Relaxed crystal structures

Ce6UO12 (R-3), relaxed in r2SCAN:
{"group": "R-3", "cell": {"a": 10.325, "c": 9.742}, "sites": [["Ce", "18f", 0.0448, 0.2538, 0.6504], ["U", "3a", 0, 0, 0], ["O", "18f", 0.0386, 0.1996, 0.892], ["O", "18f", 0.0342, 0.2226, 0.3996]]}
